Relaxed structures: P4/mmm Sr2Nb5O9(001) on R-3m AgInO2(01-12)

5 cells of Sr2Nb5O9(001) on 4 of AgInO2(01-12), with [2-10] along [4-1-3-1]; the film is strained by +0.5% and +0.1% in the plane and −0.1% along its normal. The learned potential PET-MAD placed the film on the substrate, for up to three pairs of terminations. DFT then relaxed up to 6 Å on each side of the interface, with the rest of the substrate held and the rest of the film rigid, and the same atoms of each slab alone.

The interface (36 Ag, 36 In, 25 Nb, 117 O and 10 Sr atoms), relaxed in r2SCAN+rVV10:
224
Lattice="6.5509 6.5816 0 -6.5509 6.5816 0 0 0 48" pbc="T T F"
O -0.001 2.051 6.547
O -3.276 8.633 6.547
O -0.001 8.633 6.547
O 3.275 8.633 6.547
Ag 0.001 0.081 7.239
In -1.638 3.17 7.186
In 1.637 3.17 7.186
Ag -3.275 6.663 7.239
Ag 0.001 6.663 7.239
Ag 3.276 6.663 7.239
In -1.638 9.751 7.186
In 1.637 9.751 7.186
O -3.275 4.594 7.648
O 0 4.594 7.648
O 3.275 4.594 7.648
O 0 11.176 7.648
O -1.638 2.88 9.317
O 1.638 2.88 9.317
O -1.638 9.462 9.317
O 1.638 9.462 9.317
In -3.275 4.196 9.82
In 0 4.196 9.82
In 3.276 4.196 9.82
In 0 10.778 9.82
Ag -4.911 7.475 9.904
Ag -1.635 7.475 9.904
Ag 1.64 7.475 9.904
Ag 4.916 7.475 9.904
O -4.913 5.473 10.435
O -1.637 5.473 10.435
O 1.638 5.473 10.435
O 4.913 5.473 10.435
O -3.275 3.678 11.948
O 0 3.678 11.948
O 3.275 3.678 11.948
O 0 10.26 11.948
Ag 0 1.691 12.545
In -4.913 4.982 12.545
In -1.638 4.982 12.545
In 1.638 4.982 12.545
In 4.913 4.982 12.545
Ag -3.275 8.273 12.545
Ag 0 8.273 12.545
Ag 3.275 8.273 12.545
O -3.275 6.286 13.141
O 0 6.286 13.141
O 3.275 6.286 13.141
O 0 12.868 13.141
O -1.638 4.493 14.665
O 1.638 4.493 14.665
O -1.638 11.075 14.665
O 1.638 11.075 14.665
Ag -1.638 2.506 15.262
Ag 1.638 2.506 15.262
In -3.275 5.797 15.262
In 0 5.797 15.262
In 3.275 5.797 15.262
Ag -1.638 9.088 15.262
Ag 1.638 9.088 15.262
In 0 12.379 15.262
O -4.913 7.101 15.858
O -1.638 7.101 15.858
O 1.638 7.101 15.858
O 4.913 7.101 15.858
O -3.275 5.308 17.383
O 0 5.309 17.383
O 3.276 5.309 17.383
O 0 11.89 17.383
Ag -3.275 3.321 17.979
Ag 0 3.321 17.979
Ag 3.275 3.321 17.979
In -4.913 6.612 17.979
In -1.638 6.612 17.979
In 1.638 6.612 17.979
In 4.913 6.612 17.979
Ag 0 9.903 17.979
O 0 1.334 18.575
O -3.275 7.916 18.575
O 0 7.916 18.575
O 3.275 7.916 18.575
O -4.913 6.123 20.1
O -1.638 6.123 20.1
O 1.638 6.123 20.1
O 4.913 6.123 20.1
In 0 0.846 20.696
Ag -1.638 4.136 20.696
Ag 1.638 4.136 20.696
In -3.275 7.427 20.696
In 0 7.427 20.696
In 3.275 7.427 20.696
Ag -1.638 10.718 20.696
Ag 1.638 10.718 20.696
O -1.638 2.149 21.292
O 1.638 2.15 21.292
O -1.638 8.731 21.292
O 1.638 8.731 21.292
O 0 0.357 22.817
O -3.276 6.939 22.817
O 0 6.939 22.817
O 3.275 6.939 22.817
In -1.638 1.661 23.413
In 1.638 1.661 23.413
Ag -3.275 4.951 23.413
Ag 0 4.952 23.413
Ag 3.275 4.952 23.413
In -1.638 8.242 23.413
In 1.638 8.242 23.413
Ag 0 11.533 23.413
O 0 2.964 24.009
O -3.275 9.546 24.009
O 0 9.546 24.009
O 3.275 9.546 24.009
O -4.923 7.685 25.525
O 4.856 7.768 25.534
O -1.576 7.704 25.553
O 1.65 7.792 25.577
Ag 4.769 5.699 25.849
Ag 1.58 5.752 26.008
In -0.029 2.408 26.12
Ag -4.836 5.666 26.098
In -3.259 8.969 26.079
In 3.27 9.104 26.144
Ag -1.583 5.695 26.182
In 0.029 9.041 26.172
O 1.609 3.74 26.548
O -1.602 10.327 26.612
O -1.648 3.688 26.865
O 1.656 10.284 26.933
Ag 6.289 6.372 28.068
Ag 3.228 6.538 28.246
O -3.236 8.668 28.2
O 0.045 1.962 28.349
In 1.614 3.373 28.606
Ag -3.12 6.634 28.599
In -1.675 10.21 28.709
Ag 0.098 6.6 28.782
O -0.066 8.774 28.857
In -1.547 3.271 29.018
O 3.247 8.624 29.074
In 1.695 10.164 29.125
O 3.131 4.546 29.434
O -3.062 4.755 29.497
O 0.092 4.55 29.634
O -0.039 11.358 29.645
Sr -6.276 6.604 31.305
O -1.057 2.501 31.403
O -2.871 7.951 31.414
Sr 1.936 4.478 31.548
Sr -1.849 5.538 31.455
O 0.736 6.904 31.54
Sr 3.178 7.997 31.482
Sr -0.565 9.187 31.542
O 1.793 10.124 31.491
O 4.44 5.823 31.555
O 1.258 2.121 33.096
O -4.013 6.022 33.141
O -0.072 4.732 33.217
Nb -3.368 8.047 33.209
Nb -0.709 2.741 33.272
O -2.687 10.037 33.291
Nb 1.936 10.671 33.32
O -0.065 11.312 33.258
Nb 4.546 5.392 33.365
Nb 0.592 6.755 33.44
O -2.683 3.433 33.457
O 2.558 6.06 33.538
O -1.329 7.366 33.508
O 5.249 7.37 33.613
O 1.226 8.662 33.69
O -3.417 8.007 35.223
O -0.592 2.842 35.26
O 4.581 5.311 35.329
Sr 3.267 8.022 35.342
O 1.873 10.794 35.275
Sr 1.886 4.081 35.405
Sr -2 5.389 35.368
O 0.552 6.504 35.358
Sr -5.945 6.704 35.377
Sr -0.738 9.361 35.379
O 1.255 2.092 37.206
O -2.675 3.408 37.206
O -0.053 4.723 37.207
O -3.984 6.039 37.207
O 2.565 6.041 37.206
O -1.365 7.357 37.206
O 5.188 7.355 37.207
O 1.257 8.671 37.207
O -2.673 9.988 37.207
O -0.055 11.306 37.206
Nb -0.707 2.749 37.358
Nb 4.533 5.382 37.358
Nb 0.603 6.698 37.358
Nb -3.328 8.015 37.358
Nb 1.913 10.647 37.358
O 1.913 4.063 39.275
O -2.018 5.38 39.275
O -5.948 6.696 39.275
O 3.223 8.012 39.275
O -0.708 9.329 39.275
Nb 1.257 2.09 39.395
Nb -2.673 3.406 39.395
Nb -0.054 4.718 39.398
Nb -3.985 6.034 39.398
Nb 2.567 6.039 39.395
Nb -1.363 7.355 39.395
Nb 5.186 7.35 39.398
Nb 1.256 8.667 39.398
Nb -2.675 9.983 39.398
Nb -0.053 11.304 39.395
Nb -0.704 2.754 41.333
Nb 4.537 5.387 41.333
Nb 0.606 6.703 41.333
Nb -3.324 8.02 41.333
Nb 1.916 10.652 41.333
O 1.256 2.09 41.453
O -2.675 3.407 41.453
O -0.055 4.724 41.451
O -3.986 6.041 41.451
O 2.566 6.039 41.453
O -1.364 7.356 41.453
O 5.186 7.357 41.451
O 1.255 8.673 41.451
O -2.675 9.99 41.451
O -0.054 11.305 41.453

The strained slab of P4/mmm Sr2Nb5O9(001) alone (25 Nb, 45 O and 10 Sr atoms), relaxed in r2SCAN+rVV10:
80
Lattice="6.5509 6.5816 0 -6.5509 6.5816 0 0 0 24" pbc="T T F"
O -0.881 2.479 7.026
O 4.294 5.673 7.022
O 0.904 6.869 7.012
O -3.488 7.676 6.97
O 2.033 10.485 7.025
Sr 2.019 4.359 7.249
Sr -2.235 5.415 7.27
Sr -5.965 6.894 7.271
Sr 3.258 8.049 7.282
Sr -0.456 9.283 7.266
O -0.081 4.769 8.722
O -2.616 9.993 8.687
O -1.349 7.387 8.784
O -0.041 11.351 8.764
O 1.293 2.213 8.855
Nb -0.692 2.82 8.921
Nb 4.574 5.422 8.926
Nb 0.598 6.723 8.939
Nb -3.312 8.086 8.858
O -2.658 3.464 9.029
O -4.018 6.045 9.007
Nb 1.916 10.691 8.968
O 2.559 6.032 9.112
O 5.228 7.359 9.112
O 1.245 8.698 9.059
O -3.291 8.072 10.817
O -0.631 2.842 10.867
O 4.577 5.238 10.862
O 0.487 6.654 10.872
O 1.839 10.671 10.897
Sr -5.948 6.709 11.14
Sr 3.224 8.021 11.106
Sr 1.919 4.074 11.157
Sr -2.026 5.384 11.156
Sr -0.703 9.33 11.172
O 1.252 2.089 12.803
O -2.678 3.405 12.803
O -0.056 4.72 12.805
O -3.987 6.036 12.805
O 2.562 6.038 12.803
O -1.368 7.354 12.803
O 5.185 7.353 12.805
O 1.254 8.669 12.805
O -2.676 9.985 12.805
O -0.058 11.303 12.803
Nb -0.71 2.747 12.955
Nb 4.53 5.379 12.955
Nb 0.6 6.696 12.955
Nb -3.331 8.012 12.955
Nb 1.91 10.645 12.955
O 1.91 4.061 14.872
O -2.021 5.377 14.872
O -5.951 6.693 14.872
O 3.22 8.01 14.872
O -0.711 9.326 14.872
Nb 1.254 2.087 14.992
Nb -2.676 3.403 14.992
Nb -0.057 4.715 14.995
Nb -3.988 6.031 14.995
Nb 2.564 6.036 14.992
Nb 5.183 7.348 14.995
Nb -1.366 7.353 14.992
Nb 1.253 8.664 14.995
Nb -2.678 9.98 14.995
Nb -0.056 11.301 14.992
Nb -0.707 2.752 16.931
Nb 4.534 5.384 16.931
Nb 0.603 6.701 16.931
Nb -3.327 8.017 16.931
Nb 1.913 10.65 16.931
O 1.253 2.088 17.05
O -2.678 3.404 17.05
O -0.058 4.722 17.048
O -3.989 6.038 17.048
O 2.563 6.037 17.05
O -1.367 7.353 17.05
O 5.183 7.354 17.048
O 1.252 8.671 17.048
O -2.678 9.987 17.048
O -0.057 11.302 17.05

The interface (36 Ag, 36 In, 25 Nb, 117 O and 10 Sr atoms), relaxed in r2SCAN+rVV10:
224
Lattice="6.5509 6.5816 0 -6.5509 6.5816 0 0 0 50.4" pbc="T T F"
O -0.001 2.051 7.664
O -3.276 8.633 7.664
O -0.001 8.633 7.664
O 3.275 8.633 7.664
In -1.638 3.17 8.303
In 1.637 3.17 8.303
In -1.638 9.751 8.303
In 1.637 9.751 8.303
Ag 0.001 0.081 8.356
Ag -3.275 6.663 8.356
Ag 0.001 6.663 8.356
Ag 3.276 6.663 8.356
O -3.275 4.594 8.765
O 0 4.594 8.765
O 3.275 4.594 8.765
O 0 11.176 8.765
O -1.638 2.88 10.434
O 1.638 2.88 10.434
O -1.638 9.462 10.434
O 1.638 9.462 10.434
In -3.275 4.196 10.937
In 0 4.196 10.937
In 3.276 4.196 10.937
In 0 10.778 10.937
Ag -4.911 7.475 11.022
Ag -1.635 7.475 11.022
Ag 1.64 7.475 11.022
Ag 4.916 7.475 11.022
O -4.913 5.473 11.553
O -1.637 5.473 11.553
O 1.638 5.473 11.553
O 4.913 5.473 11.553
O -3.275 3.678 13.066
O 0 3.678 13.066
O 3.275 3.678 13.066
O 0 10.26 13.066
Ag 0 1.691 13.662
In -4.913 4.982 13.662
In -1.638 4.982 13.662
In 1.638 4.982 13.662
In 4.913 4.982 13.662
Ag -3.275 8.273 13.662
Ag 0 8.273 13.662
Ag 3.275 8.273 13.662
O -3.275 6.286 14.258
O 0 6.286 14.258
O 3.275 6.286 14.258
O 0 12.868 14.258
O -1.638 4.493 15.783
O 1.638 4.493 15.783
O -1.638 11.075 15.783
O 1.638 11.075 15.783
Ag -1.638 2.506 16.379
Ag 1.638 2.506 16.379
In -3.275 5.797 16.379
In 0 5.797 16.379
In 3.275 5.797 16.379
Ag -1.638 9.088 16.379
Ag 1.638 9.088 16.379
In 0 12.379 16.379
O -4.913 7.101 16.975
O -1.638 7.101 16.975
O 1.638 7.101 16.975
O 4.913 7.101 16.975
O -3.275 5.308 18.5
O 0 5.309 18.5
O 3.276 5.309 18.5
O 0 11.89 18.5
Ag -3.275 3.321 19.096
Ag 0 3.321 19.096
Ag 3.275 3.321 19.096
In -4.913 6.612 19.096
In -1.638 6.612 19.096
In 1.638 6.612 19.096
In 4.913 6.612 19.096
Ag 0 9.903 19.096
O 0 1.334 19.692
O -3.275 7.916 19.692
O 0 7.916 19.692
O 3.275 7.916 19.692
O -4.913 6.123 21.217
O -1.638 6.123 21.217
O 1.638 6.123 21.217
O 4.913 6.123 21.217
In 0 0.846 21.813
Ag -1.638 4.136 21.813
Ag 1.638 4.136 21.813
In -3.275 7.427 21.813
In 0 7.427 21.813
In 3.275 7.427 21.813
Ag -1.638 10.718 21.813
Ag 1.638 10.718 21.813
O -1.638 2.149 22.409
O 1.638 2.15 22.409
O -1.638 8.731 22.409
O 1.638 8.731 22.409
O 0 0.357 23.934
O -3.276 6.939 23.934
O 0 6.939 23.934
O 3.275 6.939 23.934
In -1.638 1.661 24.53
In 1.638 1.661 24.53
Ag -3.275 4.951 24.53
Ag 0 4.952 24.53
Ag 3.275 4.952 24.53
In -1.638 8.242 24.53
In 1.638 8.242 24.53
Ag 0 11.533 24.53
O 0 2.964 25.126
O -3.275 9.546 25.126
O 0 9.546 25.126
O 3.275 9.546 25.126
O -4.891 7.738 26.646
O 4.915 7.735 26.631
O -1.636 7.772 26.664
O 1.609 7.755 26.655
In 0.019 2.447 27.219
Ag 1.622 5.741 27.199
Ag 4.916 5.743 27.206
Ag -1.644 5.766 27.206
In 3.265 9.039 27.207
Ag -4.892 5.754 27.254
In -3.274 9.034 27.277
In -0.015 9.063 27.261
O -1.644 3.759 27.741
O 1.656 3.756 27.837
O -1.649 10.361 27.898
O 1.627 10.351 27.873
O 3.288 8.54 29.311
O 0.011 1.918 29.353
O -3.271 8.559 29.495
O -0.034 8.599 29.46
Ag 3.308 6.517 29.687
In -1.572 3.287 29.813
Ag 0.029 13.018 29.759
Ag -0.135 6.54 29.86
In 1.643 9.829 29.947
In 1.612 3.347 29.965
Ag -3.181 6.412 30.048
In -1.714 9.931 30.007
O -0.04 4.557 30.389
O 3.185 4.679 30.637
O -3.219 4.242 30.727
O -0.018 11.067 30.675
Nb 2.603 5.734 32.614
Nb 1.184 1.858 32.742
O -0.782 2.55 32.708
Nb -2.765 3.325 32.717
O 1.84 3.842 32.749
O -5.973 6.494 32.739
O 0.627 6.518 32.709
Nb -1.357 7.162 32.726
O -3.362 7.814 32.719
O 3.178 7.832 32.698
O -0.785 9.159 32.678
O -2.012 5.22 32.784
O 4.562 5.231 32.761
O 1.815 10.401 32.77
Nb -0.083 11.132 32.778
Nb 0.57 6.506 34.74
Nb -3.36 7.826 34.749
Nb 3.186 7.817 34.723
Nb -0.744 2.562 34.753
Nb 1.879 3.885 34.764
Nb -2.046 5.198 34.795
Nb 4.466 5.205 34.795
Nb -5.977 6.534 34.801
O 5.151 7.171 34.846
O 1.22 8.479 34.838
Nb -0.749 9.117 34.756
O -2.707 9.8 34.839
Nb 1.896 10.446 34.807
O -0.083 4.534 34.852
O -4.019 5.851 34.859
Nb 1.221 1.901 36.772
Nb -2.709 3.208 36.769
Nb 2.53 5.858 36.768
Nb -1.395 7.172 36.771
Nb -0.091 11.114 36.768
O -0.745 2.56 36.935
O 1.872 3.88 36.946
O 0.571 6.516 36.936
O -3.361 7.831 36.938
O 3.184 7.824 36.937
O -0.744 9.14 36.928
O -2.048 5.19 36.965
O 4.491 5.192 36.955
O -5.987 6.511 36.957
O 1.878 10.456 36.962
Sr -0.084 4.544 38.633
Sr -4.014 5.861 38.633
Sr 5.157 7.177 38.633
Sr 1.226 8.493 38.633
Sr -2.704 9.81 38.633
O 1.217 1.895 38.866
O -2.713 3.212 38.866
O 2.527 5.844 38.866
O -1.403 7.161 38.866
O -0.093 11.11 38.866
Nb 1.225 1.907 40.819
O -0.741 2.569 40.82
Nb -2.706 3.223 40.819
O 1.879 3.875 40.82
O -2.051 5.191 40.82
O 4.5 5.202 40.82
Nb 2.535 5.856 40.819
O -5.982 6.508 40.82
O 0.57 6.518 40.82
Nb -1.396 7.173 40.819
O -3.361 7.835 40.82
O 3.19 7.824 40.82
O -0.741 9.14 40.82
O 1.88 10.467 40.82
Nb -0.085 11.121 40.819
Sr -0.074 4.551 42.416
Sr -4.005 5.868 42.416
Sr 5.167 7.184 42.416
Sr 1.236 8.5 42.416
Sr -2.694 9.817 42.416
O 1.203 1.879 42.763
O -2.728 3.195 42.763
O 2.513 5.828 42.763
O -1.418 7.144 42.763
O -0.107 11.093 42.763

The strained slab of P4/mmm Sr2Nb5O9(001) alone (25 Nb, 45 O and 10 Sr atoms), relaxed in r2SCAN+rVV10:
80
Lattice="6.5509 6.5816 0 -6.5509 6.5816 0 0 0 24" pbc="T T F"
O -0.736 2.577 6.991
O 1.883 3.893 6.993
O -2.047 5.209 6.993
O 4.505 5.21 6.991
O -5.978 6.526 6.993
O 0.574 6.526 6.991
O -3.356 7.843 6.991
O 3.194 7.842 6.993
O -0.737 9.158 6.993
O 1.884 10.475 6.991
Nb 1.229 1.918 7.088
Nb -2.702 3.235 7.088
Nb 2.539 5.867 7.088
Nb -1.392 7.184 7.088
Nb -0.081 11.133 7.088
Nb -0.735 2.576 9.038
Nb 1.883 3.892 9.037
Nb -2.047 5.208 9.037
Nb 4.505 5.209 9.038
Nb -5.978 6.525 9.037
Nb 0.576 6.525 9.038
Nb -3.356 7.841 9.038
Nb 3.193 7.84 9.037
Nb -0.737 9.157 9.037
Nb 1.886 10.474 9.038
O -0.082 4.551 9.132
O -4.012 5.867 9.132
O 5.159 7.184 9.132
O 1.228 8.5 9.132
O -2.702 9.817 9.132
Nb 1.228 1.918 11.059
Nb -2.703 3.234 11.059
Nb 2.538 5.867 11.058
Nb -1.393 7.183 11.059
Nb -0.082 11.132 11.059
O -0.737 2.577 11.21
O 1.883 3.892 11.211
O -2.047 5.208 11.211
O 4.504 5.21 11.21
O -5.978 6.524 11.211
O 0.573 6.526 11.21
O -3.357 7.842 11.21
O 3.194 7.841 11.211
O -0.737 9.157 11.211
O 1.883 10.475 11.21
Sr -0.078 4.559 12.906
Sr -4.008 5.875 12.906
Sr 5.163 7.192 12.906
Sr 1.233 8.508 12.906
Sr -2.698 9.824 12.906
O 1.224 1.91 13.139
O -2.707 3.226 13.139
O 2.534 5.859 13.139
O -1.397 7.175 13.139
O -0.087 11.124 13.139
Nb 1.231 1.922 15.092
O -0.734 2.584 15.093
Nb -2.7 3.238 15.092
O 1.886 3.89 15.093
O -2.045 5.206 15.093
O 4.506 5.217 15.093
Nb 2.541 5.871 15.092
O -5.975 6.522 15.093
O 0.576 6.533 15.093
Nb -1.389 7.187 15.092
O -3.355 7.849 15.093
O 3.196 7.838 15.093
O -0.735 9.155 15.093
O 1.886 10.482 15.093
Nb -0.079 11.136 15.092
Sr -0.068 4.566 16.689
Sr -3.998 5.882 16.689
Sr 5.173 7.198 16.689
Sr 1.242 8.515 16.689
Sr -2.688 9.831 16.689
O 1.209 1.893 17.036
O -2.721 3.209 17.036
O 2.519 5.842 17.036
O -1.411 7.158 17.036
O -0.101 11.107 17.036
